Relaxed surfaces of SrIr2In5 (Immm)

Miller indices refer to the conventional cell with roughly a = 4.3 Å, b = 8.1 Å, c = 11.1 Å. A slab's termination, or an adsorbate's site, needn't be the most stable one. Unless it was free, the lattice is the bulk crystal's, which may come from another functional.

A (010) slab (15 In, 6 Ir and 3 Sr atoms), relaxed in RPBE:
24
Lattice="4.3738 0 0 0 11.2349 0 0 0 26.7341" pbc="T T F"
In 0 2.977 7.753
In 0 8.258 7.753
In 2.187 5.617 8.777
Ir 2.187 3.016 9.281
Ir 2.187 8.219 9.281
Sr 0 0 9.628
In 0 4.029 10.936
In 0 7.206 10.936
In 2.187 1.897 11.752
In 2.187 9.338 11.752
In 0 0 13.367
Ir 0 2.654 13.367
Sr 2.187 5.617 13.367
Ir 0 8.581 13.367
In 2.187 1.897 14.982
In 2.187 9.338 14.982
In 0 4.029 15.798
In 0 7.206 15.798
Sr 0 0 17.106
Ir 2.187 3.016 17.453
Ir 2.187 8.219 17.453
In 2.187 5.617 17.957
In 0 2.977 18.981
In 0 8.258 18.981

A (010) slab with C added as an adsorbate (1 C, 30 In, 12 Ir and 6 Sr atoms), relaxed in RPBE with the first 28 atoms held:
49
Lattice="8.7477 0 0 0 11.2349 0 0 0 26.7341" pbc="T T F"
In 0 2.977 6.503
In 4.374 2.977 6.503
In 0 8.258 6.503
In 4.374 8.258 6.503
In 2.187 5.617 7.527
In 6.561 5.617 7.527
Ir 2.187 3.016 8.031
Ir 6.561 3.016 8.031
Ir 2.187 8.219 8.031
Ir 6.561 8.219 8.031
Sr 0 0 8.378
Sr 4.374 0 8.378
In 0 4.029 9.686
In 4.374 4.029 9.686
In 0 7.206 9.686
In 4.374 7.206 9.686
In 2.187 1.897 10.502
In 6.561 1.897 10.502
In 2.187 9.338 10.502
In 6.561 9.338 10.502
In 0 0 12.117
In 4.374 0 12.117
Ir 0 2.654 12.117
Ir 4.374 2.654 12.117
Sr 2.187 5.617 12.117
Sr 6.561 5.617 12.117
Ir 0 8.581 12.117
Ir 4.374 8.581 12.117
In 2.178 9.316 13.717
In 6.57 9.316 13.717
In 2.181 1.927 13.762
In 6.567 1.927 13.762
In 0 4.16 14.427
In 0 7.212 14.545
In 4.374 7.182 14.533
In 4.374 4.002 14.554
Sr 4.374 11.097 15.844
Sr 0 11.145 15.965
Ir 2.197 8.209 16.2
Ir 6.551 8.209 16.2
Ir 1.837 2.953 16.31
Ir 6.91 2.953 16.31
C 0 2.645 16.571
In 2.315 5.585 16.645
In 6.433 5.585 16.645
In 4.374 2.929 17.489
In 0 8.068 17.746
In 4.374 8.181 17.76
In 0 4.113 18.66

A (010) slab (30 In, 12 Ir and 6 Sr atoms), relaxed in RPBE with the first 28 atoms held:
48
Lattice="8.7477 0 0 0 11.2349 0 0 0 26.7341" pbc="T T F"
In 0 2.977 6.503
In 4.374 2.977 6.503
In 0 8.258 6.503
In 4.374 8.258 6.503
In 2.187 5.617 7.527
In 6.561 5.617 7.527
Ir 2.187 3.016 8.031
Ir 6.561 3.016 8.031
Ir 2.187 8.219 8.031
Ir 6.561 8.219 8.031
Sr 0 0 8.378
Sr 4.374 0 8.378
In 0 4.029 9.686
In 4.374 4.029 9.686
In 0 7.206 9.686
In 4.374 7.206 9.686
In 2.187 1.897 10.502
In 6.561 1.897 10.502
In 2.187 9.338 10.502
In 6.561 9.338 10.502
In 0 0 12.117
In 4.374 0 12.117
Ir 0 2.654 12.117
Ir 4.374 2.654 12.117
Sr 2.187 5.617 12.117
Sr 6.561 5.617 12.117
Ir 0 8.581 12.117
Ir 4.374 8.581 12.117
In 2.19 1.911 13.725
In 6.558 1.911 13.725
In 2.184 9.322 13.726
In 6.564 9.322 13.726
In 0 4.037 14.548
In 4.374 4.037 14.549
In 0 7.198 14.549
In 4.374 7.198 14.548
Sr 0 0.025 15.86
Sr 4.374 11.203 15.863
Ir 2.18 3.013 16.205
Ir 6.567 3.013 16.205
Ir 2.195 8.223 16.207
Ir 6.553 8.223 16.207
In 2.188 5.617 16.697
In 6.56 5.617 16.697
In 0 2.992 17.748
In 4.374 2.962 17.723
In 0 8.277 17.723
In 4.374 8.24 17.752

A (010) slab with CH3 added as an adsorbate (1 C, 3 H, 30 In, 12 Ir and 6 Sr atoms), relaxed in RPBE with the first 28 atoms held:
52
Lattice="8.7477 0 0 0 11.2349 0 0 0 26.7341" pbc="T T F"
In 0 2.977 6.503
In 4.374 2.977 6.503
In 0 8.258 6.503
In 4.374 8.258 6.503
In 2.187 5.617 7.527
In 6.561 5.617 7.527
Ir 2.187 3.016 8.031
Ir 6.561 3.016 8.031
Ir 2.187 8.219 8.031
Ir 6.561 8.219 8.031
Sr 0 0 8.378
Sr 4.374 0 8.378
In 0 4.029 9.686
In 4.374 4.029 9.686
In 0 7.206 9.686
In 4.374 7.206 9.686
In 2.187 1.897 10.502
In 6.561 1.897 10.502
In 2.187 9.338 10.502
In 6.561 9.338 10.502
In 0 0 12.117
In 4.374 0 12.117
Ir 0 2.654 12.117
Ir 4.374 2.654 12.117
Sr 2.187 5.617 12.117
Sr 6.561 5.617 12.117
Ir 0 8.581 12.117
Ir 4.374 8.581 12.117
In 2.168 1.905 13.736
In 6.579 1.905 13.736
In 2.199 9.302 13.715
In 6.549 9.302 13.715
In 0 4.046 14.544
In 4.374 4.046 14.541
In 0 7.183 14.56
In 4.374 7.211 14.578
Sr 4.374 0.079 15.856
Sr 0 10.974 15.89
Ir 2.22 3.027 16.198
Ir 6.527 3.027 16.198
Ir 2.076 8.219 16.195
Ir 6.671 8.219 16.195
In 2.173 5.625 16.705
In 6.575 5.625 16.705
In 0 2.832 17.643
In 4.374 8.305 17.6
In 4.374 3.044 17.778
In 0 8.11 17.993
C 0 7.745 20.186
H 0 6.662 20.372
H 0.899 8.188 20.634
H 7.849 8.188 20.634

A (010) slab with CH3 added as an adsorbate (1 C, 3 H, 30 In, 12 Ir and 6 Sr atoms), relaxed in RPBE with the first 28 atoms held:
52
Lattice="8.7477 0 0 0 11.2349 0 0 0 26.7341" pbc="T T F"
In 0 2.977 6.503
In 4.374 2.977 6.503
In 0 8.258 6.503
In 4.374 8.258 6.503
In 2.187 5.617 7.527
In 6.561 5.617 7.527
Ir 2.187 3.016 8.031
Ir 6.561 3.016 8.031
Ir 2.187 8.219 8.031
Ir 6.561 8.219 8.031
Sr 0 0 8.378
Sr 4.374 0 8.378
In 0 4.029 9.686
In 4.374 4.029 9.686
In 0 7.206 9.686
In 4.374 7.206 9.686
In 2.187 1.897 10.502
In 6.561 1.897 10.502
In 2.187 9.338 10.502
In 6.561 9.338 10.502
In 0 0 12.117
In 4.374 0 12.117
Ir 0 2.654 12.117
Ir 4.374 2.654 12.117
Sr 2.187 5.617 12.117
Sr 6.561 5.617 12.117
Ir 0 8.581 12.117
Ir 4.374 8.581 12.117
In 2.187 1.945 13.741
In 6.561 1.932 13.693
In 6.561 9.383 13.725
In 2.187 9.379 13.761
In 0.002 7.205 14.521
In 4.371 7.205 14.521
In 0.002 4.014 14.556
In 4.372 4.014 14.556
Sr 4.431 0.164 15.876
Sr 8.69 0.164 15.876
Ir 6.561 3.027 16.182
Ir 2.187 8.089 16.155
Ir 6.561 8.256 16.168
Ir 2.187 2.732 16.432
In 2.187 5.476 16.541
In 6.561 5.668 16.625
H 2.187 11.118 17.104
C 2.187 0.883 17.618
In 0.01 8.248 17.682
In 4.364 8.248 17.682
In 4.478 3.296 17.839
In 8.643 3.296 17.839
H 1.332 0.808 18.317
H 3.041 0.808 18.317
